Relaxed structures from a DFT study of Al on Y's site in Y2O3 (Ia-3)

They can include metastable forms and reference structures, such as a clean host or a free molecule. Learned potentials proposed many of the starting structures, and made any amorphous part.

A periodic cell (1 Al, 96 O and 63 Y atoms, charge +1, net moment 1 μB), relaxed in DD-r2SCAN (26.7% exact exchange):
160
Lattice="0 -10.5661 -10.5661 10.5661 0 10.5661 -10.5661 -10.5661 0" pbc="T T T"
O -1.588 -11.829 -9.408
O -4.116 -14.246 -9.304
O -6.528 -17.01 -8.947
Y -7.91 -18.462 -7.87
Y -4.932 -15.822 -7.921
Y -2.635 -13.198 -7.923
Y -0.333 -10.563 -7.926
O -6.25 -19.862 -6.873
O -6.552 -14.687 -6.889
O -4.017 -11.722 -6.885
O 1.302 -9.398 -6.894
O -4.153 -17.444 -6.556
O -1.15 -12.162 -6.553
O -8.94 -17.123 -6.437
O -3.679 -14.576 -6.437
O -1.588 -9.303 -6.439
Y -5.284 -13.2 -5.628
Y 0.003 -7.934 -5.62
Y -2.642 -16.189 -5.278
Y -7.919 -15.497 -5.282
Y -2.641 -10.909 -5.284
Y 2.663 -10.297 -5.327
Y -5.253 -18.529 -4.98
Y 0.002 -13.205 -4.938
O -6.867 -17.147 -4.179
O -3.675 -19.858 -4.129
O -1.605 -14.586 -4.123
O 1.578 -11.826 -4.109
O -3.685 -9.301 -4.119
O -1.16 -17.446 -4.012
O -6.438 -14.258 -4.011
O -4.138 -12.163 -4.012
O 1.16 -8.975 -4.026
O -1.153 -6.884 -4.02
O 4.028 -9.419 -3.774
O -4.031 -17.033 -3.698
O -9.296 -14.69 -3.684
O 1.267 -14.696 -3.683
O -1.277 -11.724 -3.683
Y 5.623 -10.568 -2.65
Y 2.64 -7.938 -2.669
Y -2.638 -18.491 -2.634
Y -5.623 -15.856 -2.642
Y -0.34 -15.849 -2.635
Y -7.921 -13.221 -2.646
Y -2.641 -13.206 -2.649
Y 2.638 -13.206 -2.645
Y -4.941 -10.562 -2.643
Y 0.34 -10.567 -2.642
Y -2.629 -7.926 -2.649
Y -0.34 -5.285 -2.643
O -1.255 -19.971 -1.594
O 1.271 -17.012 -1.582
O -4.036 -14.667 -1.586
O -6.547 -11.74 -1.564
O 4.014 -11.712 -1.611
O -1.283 -9.425 -1.581
O 1.27 -6.451 -1.612
O -1.168 -14.25 -1.264
O -9.407 -12.179 -1.27
O 1.154 -12.174 -1.262
O -4.118 -8.955 -1.251
O 6.437 -8.969 -1.275
O 4.126 -6.886 -1.285
O -1.15 -3.679 -1.266
O -3.684 -11.831 -1.162
O 6.885 -11.83 -1.168
O 1.601 -9.298 -1.163
O -1.6 -6.551 -1.159
O -1.601 -17.115 -1.145
O -6.87 -14.556 -1.122
O 3.682 -14.58 -1.15
Y 0.005 -18.493 -0.329
Y -5.255 -13.167 -0.32
Y 5.284 -13.204 -0.347
Y -0.01 -7.931 -0.341
Y 2.647 -16.19 0.01
Y -2.651 -15.506 0
Y -7.951 -10.966 -0.021
Y 2.635 -10.912 -0.001
Y -2.678 -10.231 0.01
Y 7.925 -10.224 0
Y 2.644 -5.63 0
Y -2.624 -4.93 -0.003
Y -0.011 -13.204 0.344
Y -5.222 -7.857 0.32
Y 5.278 -7.93 0.34
Y 0.008 -2.656 0.357
O -7.093 -9.101 0.871
O 1.584 -14.589 1.157
O -1.624 -11.827 1.153
O 3.676 -9.302 1.158
O -3.652 -6.564 1.163
O 6.883 -6.551 1.156
O 1.636 -4.003 1.167
O 1.193 -17.477 1.297
O -4.17 -14.235 1.273
O 4.119 -12.172 1.265
O -1.233 -8.967 1.276
O 9.413 -8.963 1.273
O 1.147 -6.888 1.267
O -6.244 -11.695 1.478
O -1.297 -14.679 1.614
O 1.25 -11.72 1.606
O 6.55 -9.411 1.6
O 4.014 -6.452 1.597
O -1.257 -4.123 1.605
O 1.289 -1.171 1.601
O -4.235 -9.505 1.669
Y 0.333 -15.844 2.643
Y -2.684 -13.19 2.62
Y 2.634 -13.202 2.639
Y -0.364 -10.565 2.643
Y 4.934 -10.565 2.64
Y 2.637 -7.927 2.642
Y 7.924 -7.927 2.643
Y 0.354 -5.278 2.643
Y 5.622 -5.296 2.645
Al -5.352 -10.578 2.672
Y -2.672 -7.938 2.68
Y 2.67 -2.595 2.702
O -4.166 -11.59 3.595
O 1.251 -9.412 3.685
O -1.288 -6.454 3.674
O 9.306 -6.442 3.683
O 4.019 -4.148 3.663
O 1.146 -14.25 4.014
O -1.219 -12.164 4.009
O 4.121 -8.963 4.02
O 6.444 -6.882 4.021
O 1.171 -3.664 4.008
O 3.674 -11.833 4.127
O -1.619 -9.3 4.133
O 1.592 -6.549 4.131
O 6.89 -3.986 4.117
O 3.576 -1.431 4.295
Y -0.004 -7.923 4.944
Y 5.252 -2.642 4.949
Y -2.671 -10.903 5.276
Y 2.637 -10.221 5.284
Y 7.926 -5.617 5.279
Y 2.643 -4.938 5.282
Y -0.012 -13.203 5.619
Y 5.283 -7.923 5.63
O 1.599 -11.836 6.442
O 3.679 -6.557 6.448
O 8.969 -4.011 6.44
O 6.445 -1.595 6.53
O 1.154 -8.961 6.565
O 4.132 -3.697 6.558
O -1.275 -11.706 6.871
O 4.013 -9.416 6.896
O 6.555 -6.439 6.885
Y 0.338 -10.57 7.919
Y 2.647 -7.924 7.93
Y 4.945 -5.278 7.923
Y 7.927 -2.639 7.921
O 6.557 -4.125 8.965
O 4.137 -6.88 9.312
O 1.624 -9.315 9.442

A periodic cell (1 Al, 96 O and 63 Y atoms), relaxed in DD-r2SCAN (26.7% exact exchange):
160
Lattice="0 -10.5661 -10.5661 10.5661 0 10.5661 -10.5661 -10.5661 0" pbc="T T T"
O -1.583 -11.829 -9.409
O -4.117 -14.243 -9.304
O -6.543 -16.974 -8.943
Y -7.879 -18.543 -7.966
Y -4.937 -15.833 -7.93
Y -2.632 -13.201 -7.926
Y -0.327 -10.566 -7.924
O -6.549 -14.679 -6.88
O -4.016 -11.72 -6.884
O 1.306 -9.415 -6.887
O -6.208 -19.89 -6.787
O -4.156 -17.445 -6.554
O -1.152 -12.163 -6.552
O -8.934 -17.128 -6.447
O -3.678 -14.574 -6.438
O -1.583 -9.303 -6.439
Y -5.286 -13.202 -5.625
Y 0.028 -7.929 -5.629
Y -2.649 -16.192 -5.283
Y -7.921 -15.506 -5.284
Y -2.64 -10.907 -5.282
Y 2.673 -10.294 -5.323
Y -5.267 -18.543 -4.99
Y 0.005 -13.203 -4.939
O -6.869 -17.146 -4.167
O -3.681 -19.862 -4.128
O -1.608 -14.584 -4.126
O 1.57 -11.823 -4.097
O -3.683 -9.299 -4.118
O -1.165 -17.449 -4.018
O -6.438 -14.25 -4.004
O -4.136 -12.162 -4.01
O 1.164 -8.972 -4.019
O -1.15 -6.887 -4.018
O -4.033 -17.028 -3.698
O -9.294 -14.684 -3.675
O 1.263 -14.693 -3.685
O -1.28 -11.723 -3.68
O 4.024 -9.419 -3.744
Y 2.643 -7.936 -2.663
Y -2.647 -18.491 -2.639
Y -5.623 -15.849 -2.641
Y -0.346 -15.849 -2.641
Y -7.923 -13.196 -2.619
Y -2.647 -13.208 -2.643
Y 2.637 -13.207 -2.646
Y -4.943 -10.562 -2.635
Y 0.339 -10.565 -2.641
Y 5.623 -10.57 -2.647
Y -2.638 -7.925 -2.638
Y -0.338 -5.283 -2.641
O -1.28 -19.976 -1.602
O 1.263 -17.005 -1.597
O -4.033 -14.67 -1.584
O 4.012 -11.714 -1.607
O -1.284 -9.419 -1.581
O 1.272 -6.448 -1.607
O -6.542 -11.713 -1.538
O -1.165 -14.25 -1.264
O -9.403 -12.16 -1.263
O 1.153 -12.173 -1.257
O 6.43 -8.97 -1.272
O 4.128 -6.882 -1.278
O -1.15 -3.679 -1.264
O -1.608 -17.114 -1.156
O 3.678 -14.576 -1.151
O -3.681 -11.836 -1.154
O 6.883 -11.833 -1.164
O 1.601 -9.299 -1.157
O -4.128 -8.966 -1.249
O -1.596 -6.551 -1.157
O -6.869 -14.552 -1.115
Y 0.005 -18.495 -0.343
Y -5.267 -13.155 -0.292
Y 5.282 -13.209 -0.347
Y -0.01 -7.93 -0.339
Y 2.642 -16.197 0.008
Y -2.649 -15.506 0.001
Y 2.634 -10.915 0.001
Y -7.893 -10.839 0.041
Y -2.683 -10.227 0.016
Y 7.926 -10.225 0
Y 2.646 -5.627 0.002
Y -2.633 -4.943 0.004
Y -0.011 -13.208 0.35
Y -5.32 -7.926 0.342
Y 5.28 -7.93 0.343
Y 0.028 -2.637 0.347
O -7.03 -9.104 0.959
O 1.59 -14.584 1.158
O -1.622 -11.829 1.154
O 3.676 -9.303 1.158
O -3.674 -6.575 1.165
O 6.888 -6.558 1.156
O 1.632 -4.004 1.165
O 1.164 -17.463 1.278
O -4.156 -14.254 1.272
O 4.121 -12.171 1.266
O -1.221 -8.965 1.275
O 9.415 -8.969 1.27
O 1.15 -6.886 1.266
O -6.208 -11.809 1.505
O -1.292 -14.68 1.616
O 1.251 -11.721 1.61
O 6.55 -9.412 1.602
O 4.017 -6.453 1.598
O -1.259 -4.122 1.602
O 1.306 -1.151 1.605
O -4.18 -9.533 1.688
Y 0.35 -15.86 2.644
Y -2.689 -13.189 2.619
Y 2.636 -13.207 2.643
Al -5.366 -10.566 2.642
Y -0.368 -10.566 2.642
Y 4.934 -10.566 2.642
Y 2.636 -7.925 2.641
Y 7.934 -7.931 2.644
Y 0.35 -5.272 2.64
Y 5.629 -5.3 2.648
Y -2.689 -7.943 2.665
Y 2.687 -2.59 2.684
O -4.18 -11.6 3.597
O 1.251 -9.412 3.674
O -1.292 -6.452 3.669
O 9.308 -6.445 3.682
O 4.023 -4.158 3.661
O 1.15 -14.246 4.019
O -1.221 -12.167 4.009
O 4.121 -8.961 4.018
O 6.449 -6.889 4.022
O 1.164 -3.669 4.006
O 3.676 -11.829 4.126
O -1.622 -9.304 4.131
O 1.59 -6.549 4.126
O 6.892 -3.991 4.119
O 3.536 -1.462 4.325
Y -0.011 -7.924 4.934
Y 5.246 -2.64 4.942
Y -2.683 -10.906 5.269
Y 2.634 -10.217 5.283
Y 7.933 -5.624 5.28
Y 2.642 -4.935 5.276
Y -0.01 -13.202 5.624
Y 5.282 -7.923 5.631
O 1.601 -11.833 6.441
O 3.678 -6.556 6.435
O 8.97 -4.015 6.441
O 1.153 -8.959 6.542
O 6.438 -1.6 6.533
O 4.128 -3.698 6.559
O -1.284 -11.713 6.866
O 4.012 -9.418 6.891
O 6.556 -6.44 6.884
Y 0.339 -10.567 7.925
Y 2.637 -7.926 7.931
Y 4.941 -5.283 7.925
Y 7.928 -2.641 7.923
O 6.556 -4.126 8.967
O 4.128 -6.868 9.292
O 1.57 -9.309 9.381

A periodic cell (1 Al, 96 O and 63 Y atoms, charge -1, net moment 1 μB), relaxed in DD-r2SCAN (26.7% exact exchange):
160
Lattice="0 -10.5661 -10.5661 10.5661 0 10.5661 -10.5661 -10.5661 0" pbc="T T T"
O -1.582 -11.829 -9.407
O -4.129 -14.256 -9.292
O -6.531 -16.941 -9.042
Y -7.795 -18.471 -7.879
Y -4.983 -15.901 -7.863
Y -2.646 -13.216 -7.927
Y -0.315 -10.557 -7.921
O -6.542 -14.607 -6.911
O -4.015 -11.72 -6.887
O 1.318 -9.398 -6.875
O -6.184 -19.979 -6.788
O -1.149 -12.163 -6.553
O -4.033 -17.477 -6.539
O -9.045 -17.102 -6.432
O -3.68 -14.582 -6.424
O -1.589 -9.308 -6.445
Y -5.29 -13.199 -5.63
Y 0.017 -7.931 -5.623
Y -2.634 -16.2 -5.287
Y -7.861 -15.57 -5.336
Y -2.639 -10.91 -5.285
Y 2.68 -10.293 -5.329
Y -5.346 -18.462 -5.052
Y 0.008 -13.2 -4.939
O -3.684 -19.857 -4.141
O -1.597 -14.579 -4.124
O 1.563 -11.818 -4.092
O -3.681 -9.299 -4.121
O -1.159 -17.451 -4.018
O -6.91 -17.114 -4.032
O -6.426 -14.248 -4.008
O -4.133 -12.156 -4.01
O 1.155 -8.97 -4.006
O -1.16 -6.884 -4.013
O 4.016 -9.398 -3.753
O -4.043 -17.006 -3.704
O -9.287 -14.693 -3.678
O 1.268 -14.692 -3.684
O -1.282 -11.721 -3.68
Y -2.664 -18.492 -2.659
Y 2.644 -13.198 -2.653
Y 5.621 -10.549 -2.67
Y -0.347 -15.85 -2.642
Y -5.633 -15.849 -2.626
Y -7.924 -13.209 -2.628
Y -2.65 -13.211 -2.647
Y -4.943 -10.564 -2.635
Y 0.338 -10.563 -2.64
Y -2.639 -7.922 -2.636
Y 2.641 -7.938 -2.641
Y -0.331 -5.28 -2.642
O -1.279 -19.972 -1.603
O 1.258 -17.011 -1.61
O -4.03 -14.66 -1.574
O 4.014 -11.706 -1.616
O -1.286 -9.415 -1.586
O 1.264 -6.447 -1.586
O -6.542 -11.706 -1.531
O -1.165 -14.249 -1.267
O -9.402 -12.16 -1.26
O 1.156 -12.177 -1.262
O -4.127 -8.97 -1.256
O 6.428 -8.967 -1.273
O -1.153 -3.678 -1.261
O -1.611 -17.113 -1.158
O 3.68 -14.568 -1.163
O -3.679 -11.835 -1.155
O 6.882 -11.83 -1.169
O 4.125 -6.883 -1.24
O -1.604 -6.551 -1.152
O -6.871 -14.548 -1.106
O 1.587 -9.305 -1.14
Y 0.011 -18.487 -0.331
Y -5.269 -13.152 -0.29
Y 5.285 -13.213 -0.34
Y -0.012 -7.928 -0.336
Y 2.633 -16.189 -0.003
Y -2.65 -15.506 -0.001
Y 2.636 -10.915 -0.002
Y -2.678 -10.229 0.013
Y 7.928 -10.225 -0.005
Y 2.646 -5.628 0.011
Y -2.649 -4.947 0.021
Y -7.884 -10.818 0.061
Y -0.011 -13.207 0.345
Y -5.322 -7.922 0.33
Y 5.281 -7.931 0.349
Y 0.027 -2.635 0.347
O -7 -9.104 1.001
O 1.583 -14.571 1.149
O -1.624 -11.832 1.153
O 3.676 -9.302 1.159
O -3.67 -6.591 1.174
O 6.888 -6.559 1.156
O 1.631 -4.002 1.167
O 1.17 -17.439 1.28
O -4.158 -14.255 1.274
O 4.122 -12.159 1.259
O -1.199 -8.982 1.268
O 9.413 -8.969 1.271
O 1.153 -6.888 1.272
O -6.205 -11.827 1.507
O -1.3 -14.677 1.607
O 1.248 -11.711 1.598
O 6.551 -9.417 1.6
O 4.018 -6.454 1.611
O -1.258 -4.124 1.605
O 1.31 -1.151 1.609
O -4.157 -9.547 1.675
Y 0.335 -15.86 2.643
Y -2.687 -13.191 2.622
Y 2.631 -13.199 2.64
Al -5.349 -10.574 2.624
Y -0.362 -10.575 2.643
Y 4.934 -10.567 2.641
Y 2.638 -7.927 2.644
Y 7.93 -7.934 2.645
Y 0.356 -5.273 2.642
Y 5.631 -5.301 2.649
Y -2.662 -7.949 2.659
Y 2.687 -2.592 2.686
O -4.173 -11.622 3.585
O 1.258 -9.416 3.675
O -1.254 -6.458 3.665
O 9.273 -6.442 3.674
O 4.025 -4.165 3.656
O 1.159 -14.24 4.009
O -1.217 -12.175 4.009
O 4.124 -8.958 4.018
O 6.44 -6.893 4.023
O 1.163 -3.674 4.007
O 3.676 -11.81 4.123
O -1.6 -9.314 4.128
O 1.603 -6.551 4.13
O 6.891 -3.996 4.12
O 3.502 -1.506 4.361
Y -0.003 -7.928 4.934
Y 5.247 -2.641 4.94
Y -2.688 -10.897 5.268
Y 2.636 -10.218 5.285
Y 7.929 -5.624 5.281
Y 2.645 -4.932 5.275
Y 0.008 -13.218 5.621
Y 5.28 -7.924 5.633
O 1.604 -11.834 6.443
O 3.676 -6.557 6.428
O 8.97 -4.017 6.441
O 1.153 -8.965 6.544
O 6.436 -1.599 6.528
O 4.134 -3.704 6.556
O -1.281 -11.715 6.866
O 4.014 -9.419 6.89
O 6.551 -6.44 6.884
Y 0.339 -10.57 7.93
Y 2.634 -7.925 7.927
Y 4.94 -5.283 7.924
Y 7.929 -2.639 7.922
O 6.555 -4.128 8.968
O 4.126 -6.877 9.265
O 1.575 -9.305 9.389

The perfect supercell (96 O and 64 Y atoms), relaxed in r2SCAN:
160
Lattice="0 -10.6089 -10.6089 10.6089 0 10.6089 -10.6089 -10.6089 0" pbc="T T T"
O -1.61 -11.883 -9.449
O -4.146 -14.304 -9.334
O -6.579 -17.072 -8.999
Y -7.957 -18.566 -7.956
Y -4.96 -15.913 -7.956
Y -2.653 -13.261 -7.956
Y -0.346 -10.609 -7.956
O -6.579 -14.755 -6.913
O -4.031 -11.768 -6.913
O 1.274 -9.45 -6.913
O -6.464 -19.609 -6.578
O -4.146 -17.522 -6.578
O -1.16 -12.218 -6.578
O -9.001 -17.188 -6.463
O -3.696 -14.639 -6.463
O -1.61 -9.335 -6.463
Y -5.305 -13.261 -5.649
Y 0 -7.957 -5.649
Y -2.653 -16.259 -5.304
Y -7.958 -15.568 -5.304
Y -2.653 -10.954 -5.304
Y 2.652 -10.264 -5.304
Y -5.305 -18.565 -4.959
Y -0.001 -13.261 -4.959
O -3.696 -19.944 -4.145
O -6.914 -17.188 -4.145
O -1.61 -14.639 -4.145
O 1.608 -11.883 -4.145
O -3.696 -9.335 -4.145
O -1.16 -17.522 -4.03
O -6.464 -14.304 -4.03
O -4.146 -12.218 -4.03
O 1.158 -9 -4.03
O -1.16 -6.913 -4.03
O -4.031 -17.072 -3.695
O -9.335 -14.754 -3.695
O 1.274 -14.754 -3.695
O -1.275 -11.768 -3.695
O 4.03 -9.45 -3.695
Y -2.653 -18.565 -2.652
Y -5.651 -15.913 -2.652
Y -0.346 -15.913 -2.652
Y -7.957 -13.261 -2.652
Y -2.653 -13.261 -2.652
Y 2.652 -13.261 -2.652
Y -4.96 -10.609 -2.652
Y 0.345 -10.609 -2.652
Y 5.649 -10.609 -2.652
Y -2.653 -7.957 -2.652
Y 2.652 -7.957 -2.652
Y -0.346 -5.304 -2.652
O -1.275 -20.059 -1.608
O 1.274 -17.072 -1.608
O -4.031 -14.754 -1.608
O -6.579 -11.768 -1.608
O 4.03 -11.768 -1.608
O -1.275 -9.45 -1.608
O 1.274 -6.463 -1.608
O -1.16 -14.304 -1.274
O -9.451 -12.218 -1.274
O 1.158 -12.218 -1.274
O -4.146 -9 -1.274
O 6.463 -9 -1.274
O 4.145 -6.913 -1.274
O -1.16 -3.696 -1.274
O -1.609 -17.188 -1.158
O -6.914 -14.639 -1.158
O 3.695 -14.639 -1.158
O -3.696 -11.883 -1.158
O 6.913 -11.883 -1.159
O 1.608 -9.335 -1.158
O -1.61 -6.579 -1.159
Y -0.001 -18.566 -0.345
Y -5.305 -13.261 -0.345
Y 5.304 -13.261 -0.345
Y -0.001 -7.957 -0.345
Y 2.651 -16.259 0.001
Y -2.653 -15.568 0
Y -7.957 -10.954 0.001
Y 2.652 -10.954 0.001
Y -2.653 -10.264 0
Y 7.956 -10.263 0
Y 2.651 -5.65 0.001
Y -2.653 -4.959 0
Y -0.001 -13.261 0.346
Y -5.305 -7.957 0.346
Y 5.304 -7.957 0.346
Y -0.001 -2.652 0.346
O 1.608 -14.639 1.159
O -1.61 -11.883 1.159
O -6.914 -9.335 1.159
O 3.695 -9.335 1.16
O -3.696 -6.579 1.159
O 6.913 -6.579 1.16
O 1.608 -4.03 1.159
O 1.159 -17.522 1.275
O -4.146 -14.304 1.275
O -6.464 -12.218 1.275
O 4.145 -12.218 1.275
O -1.159 -9 1.275
O 9.45 -9 1.275
O 1.158 -6.913 1.275
O -1.275 -14.754 1.609
O 1.274 -11.768 1.609
O -4.031 -9.45 1.609
O 6.578 -9.45 1.609
O 4.03 -6.463 1.61
O -1.275 -4.145 1.609
O 1.273 -1.159 1.61
Y 0.345 -15.913 2.653
Y -2.653 -13.261 2.653
Y 2.652 -13.261 2.653
Y -5.65 -10.609 2.653
Y -0.346 -10.609 2.653
Y 4.959 -10.609 2.653
Y -2.653 -7.957 2.653
Y 2.652 -7.957 2.653
Y 7.956 -7.957 2.653
Y 0.344 -5.305 2.653
Y 5.649 -5.304 2.653
Y 2.651 -2.652 2.653
O -4.031 -11.768 3.696
O 1.273 -9.45 3.696
O -1.275 -6.464 3.696
O 9.334 -6.463 3.696
O 4.03 -4.145 3.696
O 1.158 -14.305 4.031
O -1.16 -12.218 4.031
O 4.145 -9 4.031
O 6.463 -6.913 4.031
O 1.158 -3.696 4.031
O 3.695 -11.883 4.146
O -1.61 -9.335 4.146
O 1.608 -6.579 4.146
O 6.913 -4.03 4.146
O 3.695 -1.274 4.146
Y -0.001 -7.957 4.96
Y 5.304 -2.652 4.96
Y -2.653 -10.954 5.305
Y 2.652 -10.264 5.305
Y 7.956 -5.65 5.305
Y 2.651 -4.959 5.305
Y -0.001 -13.261 5.65
Y 5.304 -7.956 5.65
O 1.608 -11.883 6.464
O 3.695 -6.578 6.464
O 9 -4.03 6.464
O 1.158 -9 6.579
O 4.145 -3.695 6.579
O 6.463 -1.609 6.579
O -1.275 -11.768 6.914
O 4.03 -9.45 6.914
O 6.578 -6.463 6.914
Y 0.345 -10.609 7.957
Y 2.652 -7.957 7.957
Y 4.959 -5.304 7.957
Y 7.956 -2.652 7.957
O 6.578 -4.145 9
O 4.145 -6.913 9.335
O 1.608 -9.335 9.45

A periodic cell (1 Al, 96 O and 63 Y atoms, charge +1, net moment 1 μB), relaxed in r2SCAN:
160
Lattice="0 -10.6089 -10.6089 10.6089 0 10.6089 -10.6089 -10.6089 0" pbc="T T T"
O -1.593 -11.879 -9.45
O -4.136 -14.305 -9.34
O -6.564 -17.079 -8.987
Y -4.956 -15.892 -7.957
Y -2.646 -13.254 -7.958
Y -0.334 -10.608 -7.959
Y -7.938 -18.567 -7.932
O -6.255 -19.938 -6.864
O -6.581 -14.75 -6.918
O -4.031 -11.768 -6.914
O 1.311 -9.448 -6.92
O -4.17 -17.514 -6.585
O -1.153 -12.213 -6.582
O -8.97 -17.202 -6.471
O -3.695 -14.635 -6.464
O -1.593 -9.339 -6.465
Y -5.307 -13.255 -5.651
Y 0.01 -7.966 -5.645
Y -2.655 -16.254 -5.301
Y -7.952 -15.566 -5.307
Y -2.653 -10.951 -5.307
Y 2.673 -10.337 -5.341
Y -5.277 -18.603 -5.002
Y 0 -13.256 -4.958
O -6.895 -17.217 -4.193
O -3.691 -19.936 -4.147
O -1.613 -14.641 -4.144
O 1.583 -11.876 -4.125
O -3.7 -9.337 -4.138
O -1.164 -17.516 -4.026
O -6.465 -14.314 -4.027
O -4.157 -12.212 -4.028
O 1.163 -9.011 -4.038
O -1.155 -6.913 -4.036
O 4.042 -9.459 -3.781
O -4.046 -17.097 -3.712
O -9.332 -14.751 -3.7
O 1.272 -14.757 -3.7
O -1.285 -11.768 -3.699
Y -5.649 -15.921 -2.656
Y -7.957 -13.27 -2.654
Y -2.651 -13.258 -2.662
Y 2.649 -13.261 -2.654
Y -4.962 -10.603 -2.653
Y 0.341 -10.609 -2.651
Y 5.645 -10.611 -2.66
Y -2.641 -7.958 -2.658
Y 2.651 -7.969 -2.677
Y -0.34 -5.306 -2.655
Y -2.652 -18.565 -2.646
Y -0.342 -15.911 -2.648
O -1.265 -20.052 -1.603
O 1.275 -17.077 -1.593
O -4.053 -14.725 -1.593
O -6.575 -11.781 -1.562
O 4.027 -11.758 -1.617
O -1.289 -9.464 -1.588
O 1.278 -6.474 -1.618
O -1.172 -14.307 -1.272
O -9.45 -12.219 -1.279
O 1.156 -12.224 -1.268
O -4.138 -8.996 -1.257
O 6.461 -9.005 -1.281
O 4.145 -6.913 -1.29
O -1.153 -3.694 -1.275
O 3.697 -14.638 -1.153
O -3.695 -11.881 -1.166
O 6.912 -11.88 -1.17
O 1.608 -9.335 -1.165
O -1.605 -6.58 -1.163
O -1.612 -17.183 -1.148
O -6.899 -14.614 -1.128
Y -0.002 -18.563 -0.332
Y 5.305 -13.258 -0.347
Y -5.273 -13.226 -0.335
Y -0.008 -7.962 -0.342
Y 2.656 -16.258 0.007
Y -2.663 -15.568 0
Y -7.976 -10.975 -0.013
Y 2.645 -10.956 0
Y -2.684 -10.27 0.01
Y 7.957 -10.266 0
Y 2.655 -5.651 0
Y -2.638 -4.955 -0.003
Y -0.012 -13.258 0.346
Y 5.3 -7.961 0.342
Y -5.269 -7.913 0.326
Y 0.011 -2.663 0.352
O -7.063 -9.193 0.93
O 1.59 -14.648 1.158
O -1.63 -11.877 1.156
O 3.691 -9.338 1.161
O -3.676 -6.597 1.162
O 6.911 -6.576 1.159
O 1.641 -4.018 1.171
O 1.191 -17.552 1.297
O -4.198 -14.285 1.28
O 4.138 -12.222 1.272
O -1.228 -9.002 1.282
O 9.452 -8.999 1.279
O 1.15 -6.915 1.273
O -6.249 -11.724 1.499
O -1.307 -14.741 1.621
O 1.257 -11.767 1.614
O 6.578 -9.45 1.607
O 4.028 -6.476 1.604
O -1.264 -4.143 1.609
O 1.301 -1.171 1.606
O -4.216 -9.538 1.69
Y 2.644 -13.258 2.649
Y -2.695 -13.241 2.631
Y 0.338 -15.915 2.653
Al -5.359 -10.587 2.688
Y -0.364 -10.607 2.654
Y 4.955 -10.609 2.651
Y -2.68 -7.966 2.685
Y 2.648 -7.96 2.653
Y 7.957 -7.959 2.654
Y 0.352 -5.301 2.651
Y 5.643 -5.317 2.657
Y 2.665 -2.612 2.72
O -4.184 -11.633 3.614
O 1.258 -9.451 3.7
O -1.293 -6.474 3.689
O 9.343 -6.467 3.697
O 4.03 -4.167 3.677
O 1.148 -14.311 4.027
O -1.224 -12.214 4.024
O 4.14 -9 4.034
O 6.468 -6.91 4.035
O 1.171 -3.678 4.022
O 3.688 -11.883 4.145
O 1.598 -6.576 4.149
O 6.916 -3.999 4.135
O -1.625 -9.334 4.152
O 3.579 -1.444 4.318
Y -0.005 -7.954 4.964
Y 5.272 -2.652 4.97
Y -2.684 -10.944 5.296
Y 2.648 -10.263 5.304
Y 7.96 -5.64 5.299
Y 2.654 -4.96 5.304
Y -0.012 -13.259 5.639
Y 5.306 -7.956 5.65
O 1.603 -11.886 6.463
O 3.694 -6.585 6.469
O 9.005 -4.026 6.463
O 1.156 -8.997 6.593
O 4.15 -3.713 6.587
O 6.468 -1.601 6.559
O -1.283 -11.752 6.898
O 4.026 -9.456 6.923
O 6.584 -6.464 6.912
Y 0.333 -10.616 7.947
Y 2.657 -7.951 7.957
Y 4.968 -5.301 7.956
Y 7.958 -2.651 7.953
O 6.585 -4.143 9
O 4.153 -6.907 9.342
O 1.62 -9.345 9.474
